Relaxed structures: AlAs0.75Sb0.25/AlAs on In0.6875Ga0.3125P(110)

Each layer is strained to the substrate's lattice, and an alloy is one quasirandom cell.

Bulk AlAs0.75Sb0.25, strained in its (110) plane (16 Al, 12 As and 4 Sb atoms), relaxed in r2SCAN+rVV10:
32
Lattice="8.1232 0 0 0 11.488 0 0 0 8.2337" pbc="T T T"
Al 0.016 0.008 1.053
As 2.015 4.271 1.079
As 6.108 4.279 1.095
Al 0.005 5.688 1.149
Al 4.056 5.668 1.132
As 2.011 10.075 1.086
As 6.113 10.074 1.084
Al 4.049 11.413 1.141
Al 6.095 2.743 3.001
As 0.018 1.401 3.073
As 4.04 1.408 3.07
Al 2.022 2.825 3.079
As 0.015 7.21 3.063
As 4.045 7.207 3.064
Al 2.016 8.621 3.07
Al 6.107 8.6 3.086
Al 0.1 5.776 5.024
Al 3.955 5.754 5.039
Al 4.063 11.437 5.029
Al 0 0.029 5.123
As 2.012 4.263 5.094
Sb 6.103 4.275 5.109
As 2.012 10.078 5.086
As 6.112 10.076 5.087
As 0.026 1.395 7.222
Sb 4.048 1.402 7.217
Al 1.937 2.95 7.209
Sb 0.014 7.194 7.223
Sb 4.046 7.194 7.222
Al 2.03 8.823 7.215
Al 6.092 8.798 7.201
Al 6.198 2.872 7.317

A superlattice of the two layers (64 Al, 56 As and 8 Sb atoms), relaxed in r2SCAN:
128
Lattice="8.1232 0 0 0 11.488 0 0 0 32.3693" pbc="T T T"
As 6.09 4.312 1.022
Al 0.002 5.728 1.033
As 2.032 10.044 1.025
Al 0.007 11.45 1.043
Al 4.054 11.454 1.01
As 2.033 4.31 1.064
Al 4.059 5.738 1.051
As 6.09 10.042 1.062
Al 6.094 2.76 2.932
As 0.019 1.404 3.033
As 4.04 1.408 2.983
Al 2.026 2.844 3.047
As 0.018 7.223 2.988
As 4.043 7.22 3.027
Al 2.023 8.646 3.046
Al 6.1 8.613 3.079
Al 0.099 5.786 4.955
Al 3.954 5.754 4.989
Al 4.063 11.455 4.966
Al 8.122 0.051 5.093
As 2.008 4.27 5.062
Sb 6.106 4.277 5.054
As 2.01 10.099 5.057
As 6.113 10.096 5.063
As 0.024 1.411 7.19
Sb 4.049 1.415 7.161
Al 1.937 2.962 7.174
Sb 0.014 7.202 7.162
Sb 4.046 7.202 7.171
Al 2.031 8.832 7.176
Al 6.091 8.808 7.165
Al 6.199 2.887 7.275
Al 0.015 0.018 9.246
As 2.015 4.286 9.27
As 6.108 4.292 9.287
Al 0.005 5.703 9.331
Al 4.055 5.682 9.318
As 2.012 10.086 9.278
As 6.111 10.085 9.276
Al 4.049 11.428 9.324
Al 6.096 2.761 11.199
As 0.017 1.416 11.261
As 4.041 1.422 11.257
Al 2.022 2.839 11.266
As 0.015 7.221 11.25
As 4.046 7.217 11.252
Al 2.017 8.632 11.261
Al 6.106 8.611 11.272
Al 0.099 5.79 13.216
Al 3.954 5.767 13.228
Al 4.063 11.448 13.217
Al 0 0.038 13.303
As 2.011 4.277 13.275
Sb 6.103 4.286 13.317
As 2.012 10.09 13.275
As 6.112 10.088 13.266
As 0.028 1.403 15.398
Sb 4.045 1.406 15.414
Al 1.937 2.958 15.382
Sb 0.019 7.213 15.418
Sb 4.042 7.211 15.41
Al 2.032 8.849 15.412
Al 6.091 8.811 15.376
Al 6.199 2.872 15.525
Al 0.009 0.037 17.471
As 2.012 4.276 17.476
As 6.111 4.283 17.535
Al 4.058 5.665 17.542
As 2.011 10.093 17.525
As 6.114 10.091 17.482
Al 0.004 5.696 17.576
Al 4.057 11.439 17.594
As 4.064 1.445 19.534
As 8.121 1.44 19.488
Al 2.027 2.843 19.481
Al 6.096 2.848 19.52
As 4.064 7.174 19.486
As 8.122 7.177 19.522
Al 2.024 8.585 19.474
Al 6.1 8.595 19.454
As 2.033 4.308 21.467
As 6.091 4.312 21.494
Al 0 5.724 21.502
Al 4.062 5.733 21.485
As 2.034 10.04 21.468
As 6.09 10.04 21.459
Al 0.001 11.457 21.466
Al 4.061 11.463 21.497
As 0.001 1.428 23.456
As 4.061 1.431 23.478
Al 6.093 2.85 23.471
Al 2.031 2.852 23.459
As 0.001 7.179 23.481
As 4.061 7.18 23.474
Al 2.031 8.597 23.466
Al 6.093 8.597 23.461
As 2.03 4.302 25.454
As 6.093 4.303 25.456
Al 0 5.723 25.462
Al 4.061 5.723 25.459
As 2.03 10.049 25.454
As 6.093 10.049 25.453
Al 0.001 11.469 25.453
Al 4.061 11.467 25.461
As 0 1.429 27.446
As 4.061 1.431 27.445
Al 6.093 2.848 27.439
Al 2.03 2.851 27.446
As 0.001 7.178 27.446
As 4.061 7.178 27.446
Al 2.03 8.599 27.444
Al 6.093 8.598 27.447
As 2.03 4.302 29.439
As 6.093 4.305 29.418
Al -0.001 5.722 29.428
Al 4.062 5.722 29.431
As 2.03 10.048 29.436
As 6.093 10.048 29.442
Al 0 11.47 29.442
Al 4.061 11.469 29.432
As 4.064 1.439 31.412
As 8.121 1.436 31.435
Al 2.031 2.855 31.435
Al 6.092 2.861 31.406
As 4.063 7.172 31.421
As 8.121 7.172 31.413
Al 2.03 8.584 31.417
Al 6.092 8.594 31.433
